Relaxed surfaces of Ti8O2N3 (C2/m)

Miller indices refer to the conventional cell with roughly a = 10.4 Å, b = 6.0 Å, c = 5.2 Å, beta = 110.8°. A slab's termination, or an adsorbate's site, needn't be the most stable one. Unless it was free, the lattice is the bulk crystal's, which may come from another functional.

A (100) slab (9 N, 6 O and 24 Ti atoms), relaxed in r2SCAN:
39
Lattice="5.2153 0 0 0 5.9072 0 0 0 29.2162" pbc="T T F"
O 5.021 0 7.514
Ti 1.439 0 8.5
Ti 4.29 1.501 8.549
Ti 4.29 4.406 8.549
Ti 1.699 2.954 8.715
N 0.777 1.48 9.764
N 3.401 2.954 9.76
N 0.777 4.427 9.764
Ti 2.524 1.465 10.924
Ti 5.105 2.954 10.945
Ti 2.524 4.442 10.924
Ti 0.028 0 10.974
O 1.719 0 12.209
O 1.696 2.954 12.181
Ti 3.492 0 13.432
Ti 3.402 2.954 13.42
Ti 0.857 1.48 13.454
Ti 0.857 4.427 13.454
N 0 0 14.608
N 2.608 1.457 14.608
N 2.608 4.451 14.608
Ti 1.723 0 15.784
Ti 4.358 1.48 15.763
Ti 1.814 2.954 15.796
Ti 4.358 4.427 15.763
O 3.496 0 17.007
O 3.52 2.954 17.035
Ti 5.187 0 18.242
Ti 2.691 1.465 18.292
Ti 0.11 2.954 18.271
Ti 2.691 4.442 18.292
N 4.438 1.48 19.452
N 1.814 2.954 19.456
N 4.438 4.427 19.452
Ti 3.516 2.954 20.502
Ti 3.776 0 20.716
Ti 0.925 1.501 20.667
Ti 0.925 4.406 20.667
O 0.194 0 21.702

A (110) slab (9 N, 6 O and 24 Ti atoms), relaxed in r2SCAN:
39
Lattice="5.2153 0 0 -1.8016 5.6613 0 0 0 28.5771" pbc="T T F"
Ti -0.016 3.119 7.55
Ti 0.89 0.233 7.585
O 1.754 2.065 7.899
N 0.816 4.889 7.909
Ti 3.431 0.964 8.587
Ti 2.494 3.898 8.552
N 3.384 5.639 9.278
Ti 0.847 1.784 9.886
Ti -0.068 4.604 9.905
N 2.603 0.771 10.479
O 1.729 3.618 10.517
Ti 3.419 2.551 11.14
Ti 2.553 5.47 11.107
Ti 1.831 0.525 12.377
Ti 0.86 3.294 12.425
N 2.614 2.326 13.041
O 1.725 5.131 13.04
Ti 4.36 1.329 13.636
Ti 3.493 4.092 13.68
N 0 3.082 14.289
Ti 1.723 2.072 14.897
Ti 0.856 4.834 14.941
O 3.49 1.033 15.537
N 2.601 3.838 15.536
Ti -0.86 2.87 16.152
Ti 3.384 5.638 16.2
Ti 1.796 3.612 17.437
Ti 2.662 0.693 17.471
O 3.486 2.546 18.06
N 2.613 5.393 18.098
Ti 0.068 1.559 18.672
Ti -0.847 4.379 18.692
N 1.832 0.525 19.299
Ti 2.722 2.266 20.025
Ti 1.784 5.199 19.99
N 4.4 1.275 20.668
O 3.461 4.098 20.679
Ti 0.911 0.269 20.992
Ti 0.016 3.045 21.028
